Relaxed structures: I4/mmm Tb2O2Te(103) on F-43m GaAs(110)

2 cells of Tb2O2Te(103) on 3 of GaAs(110), with [010] along [1-10]; the film is strained by +2.0% and −0.9% in the plane and +0.0% along its normal. The learned potential PET-MAD placed the film on the substrate, for up to three pairs of terminations. DFT then relaxed up to 6 Å on each side of the interface, with the rest of the substrate held and the rest of the film rigid, and the same atoms of each slab alone.

The interface (36 As, 36 Ga, 32 O, 32 Tb and 16 Te atoms), relaxed in r2SCAN+rVV10:
152
Lattice="3.9949 0 0 0 16.9491 0 0 0 60.48" pbc="T T F"
As 3.987 1.229 7.508
As 3.987 6.878 7.508
As 3.987 12.528 7.508
Ga 1.99 2.421 8.178
Ga 1.99 8.071 8.178
Ga 1.99 13.72 8.178
Ga 3.994 0.015 9.662
Ga 3.994 5.665 9.662
Ga 3.994 11.314 9.662
As 1.995 4.246 9.762
As 1.995 9.896 9.762
As 1.995 15.546 9.762
As 3.994 1.387 11.728
As 3.994 7.037 11.728
As 3.994 12.687 11.728
Ga 1.997 2.811 11.759
Ga 1.997 8.46 11.759
Ga 1.997 14.11 11.759
Ga 0 0 13.741
As 1.998 4.237 13.741
Ga 0 5.65 13.741
As 1.998 9.887 13.741
Ga 0 11.299 13.741
As 1.998 15.537 13.741
As 0 1.412 15.738
Ga 1.998 2.825 15.738
As 0 7.062 15.738
Ga 1.998 8.475 15.738
As 0 12.712 15.738
Ga 1.998 14.124 15.738
Ga 0 0 17.736
As 1.998 4.237 17.736
Ga 0 5.65 17.736
As 1.998 9.887 17.736
Ga 0 11.299 17.736
As 1.998 15.537 17.736
As 0 1.412 19.733
Ga 1.998 2.825 19.733
As 0 7.062 19.733
Ga 1.998 8.475 19.733
As 0 12.712 19.733
Ga 1.998 14.124 19.733
Ga 0 0 21.731
As 1.998 4.237 21.731
Ga 0 5.65 21.731
As 1.998 9.887 21.731
Ga 0 11.299 21.731
As 1.998 15.537 21.731
As 0 1.412 23.728
Ga 1.998 2.825 23.728
As 0 7.062 23.728
Ga 1.998 8.475 23.728
As 0 12.712 23.728
Ga 1.998 14.124 23.728
Ga 3.969 5.597 25.678
As 2.012 9.924 25.665
Ga 0.011 11.308 25.719
As 1.988 15.563 25.714
Ga 0.003 0.025 25.779
As 1.983 4.162 25.779
As 3.946 7.188 27.55
Ga 1.971 14.069 27.635
Ga 1.904 8.582 27.671
As 3.937 12.69 27.701
Ga 2.083 2.753 27.839
As 0.08 1.311 27.932
Ga 0.284 5.455 29.107
Ga 3.55 11.154 29.601
As 1.579 9.768 29.728
As 2.313 4.293 29.802
As 2.077 15.125 29.783
Ga 0.088 16.524 29.781
O 3.397 11.78 31.503
O 0.788 3.376 32.076
Te 0.554 0.01 32.432
Tb 1.368 10.918 32.402
Tb 3.28 13.904 32.36
Tb 2.785 2.674 32.561
Tb 0.928 5.483 32.635
Te 3.22 8.182 32.587
O 1.294 13.111 33.035
O 2.918 4.74 33.335
O 3.194 14.453 34.534
O 1.009 5.937 34.792
Te 3.23 10.937 35.221
Tb 1.065 8.089 35.3
Tb 1.21 13.661 35.279
Tb 3.143 16.583 35.324
Te 1.239 2.354 35.427
Tb 3.006 5.198 35.506
O 1.147 15.776 36.014
O 3.062 7.347 36.095
O 3.103 0.167 37.489
O 1.106 8.642 37.489
Tb 3.103 2.273 38.156
Te 1.108 5.089 38.2
Tb 3.104 7.894 38.239
Tb 1.105 10.748 38.156
Te 3.105 13.564 38.2
Tb 1.107 16.369 38.239
O 1.105 1.524 38.905
O 3.103 9.999 38.905
O 3.103 2.832 40.337
O 1.106 11.307 40.337
Tb 3.103 4.938 41.003
Te 1.108 7.754 41.048
Tb 1.105 13.412 41.003
Te 3.105 16.229 41.048
Tb 1.107 2.084 41.087
Tb 3.104 10.559 41.087
O 1.105 4.189 41.753
O 3.103 12.664 41.753
O 3.103 5.497 43.184
O 1.106 13.972 43.184
Te 3.105 1.944 43.896
Tb 1.107 4.75 43.935
Tb 3.103 7.603 43.851
Te 1.108 10.419 43.896
Tb 3.104 13.224 43.935
Tb 1.105 16.078 43.851
O 1.105 6.854 44.6
O 3.103 15.329 44.6
O 3.103 8.162 46.032
O 1.106 16.637 46.032
Tb 1.105 1.794 46.699
Te 3.105 4.609 46.743
Tb 3.103 10.268 46.699
Te 1.108 13.084 46.743
Tb 1.107 7.415 46.782
Tb 3.104 15.889 46.782
O 3.103 1.045 47.448
O 1.105 9.519 47.448
O 1.106 2.361 48.843
O 3.103 10.836 48.843
Tb 1.104 4.484 49.445
Tb 3.102 12.958 49.445
Tb 3.103 1.591 49.624
Te 3.105 7.309 49.596
Tb 1.106 10.065 49.624
Te 1.108 15.784 49.596
O 3.102 3.751 50.167
O 1.105 12.226 50.167
O 1.106 5.011 51.642
O 3.103 13.485 51.642
Tb 3.103 4.216 52.285
Tb 1.106 12.69 52.285
Te 1.106 1.528 52.43
Tb 1.101 7.071 52.36
Te 3.104 10.002 52.43
Tb 3.098 15.546 52.36
O 3.104 6.306 53.043
O 1.106 14.78 53.043

The strained slab of I4/mmm Tb2O2Te(103) alone (32 O, 32 Tb and 16 Te atoms), relaxed in r2SCAN+rVV10:
80
Lattice="3.9949 0 0 0 16.9491 0 0 0 34.56" pbc="T T F"
O 1.1 3.353 6.668
O 3.089 11.827 6.668
Te 3.105 8.126 7.29
Te 1.089 16.6 7.291
Tb 3.097 2.579 7.354
Tb 1.1 5.461 7.422
Tb 1.093 11.053 7.354
Tb 3.089 13.935 7.422
O 3.098 4.652 8.08
O 1.091 13.126 8.08
O 1.099 5.903 9.56
O 3.09 14.378 9.56
Te 1.105 2.365 10.145
Tb 1.097 8.075 10.103
Te 3.076 10.84 10.145
Tb 3.091 16.549 10.103
Tb 3.096 5.162 10.289
Tb 1.092 13.637 10.289
O 3.094 7.301 10.888
O 1.094 15.775 10.888
O 3.092 0.139 12.302
O 1.095 8.613 12.302
Tb 3.092 2.244 12.968
Te 1.097 5.06 13.013
Tb 1.095 10.719 12.968
Te 3.094 13.535 13.013
Tb 3.094 7.865 13.052
Tb 1.096 16.34 13.052
O 1.094 1.496 13.717
O 3.092 9.97 13.717
O 3.092 2.804 15.149
O 1.095 11.278 15.149
Tb 3.092 4.909 15.816
Tb 1.095 13.384 15.816
Tb 1.096 2.056 15.899
Te 1.097 7.725 15.861
Tb 3.094 10.53 15.899
Te 3.094 16.2 15.861
O 1.094 4.16 16.565
O 3.092 12.635 16.565
O 3.092 5.469 17.997
O 1.095 13.943 17.997
Te 3.094 1.916 18.708
Tb 1.096 4.721 18.747
Tb 3.092 7.574 18.663
Te 1.097 10.39 18.708
Tb 3.094 13.195 18.747
Tb 1.095 16.049 18.663
O 1.094 6.826 19.413
O 3.092 15.3 19.413
O 3.092 8.134 20.844
O 1.095 16.608 20.844
Tb 1.095 1.765 21.511
Tb 3.092 10.239 21.511
Te 3.094 4.581 21.556
Tb 1.096 7.386 21.594
Te 1.097 13.055 21.556
Tb 3.094 15.86 21.594
O 3.092 1.016 22.26
O 1.094 9.491 22.26
O 1.095 2.333 23.656
O 3.092 10.807 23.656
Tb 1.094 4.455 24.257
Tb 3.091 12.93 24.257
Tb 3.093 1.562 24.436
Te 3.094 7.28 24.408
Tb 1.095 10.036 24.436
Te 1.097 15.755 24.408
O 3.091 3.722 24.979
O 1.094 12.197 24.979
O 1.095 4.982 26.455
O 3.093 13.457 26.455
Tb 3.092 4.187 27.097
Tb 1.095 12.662 27.097
Te 1.095 1.499 27.242
Tb 1.09 7.043 27.173
Te 3.093 9.974 27.242
Tb 3.088 15.517 27.173
O 3.093 6.277 27.856
O 1.096 14.751 27.856
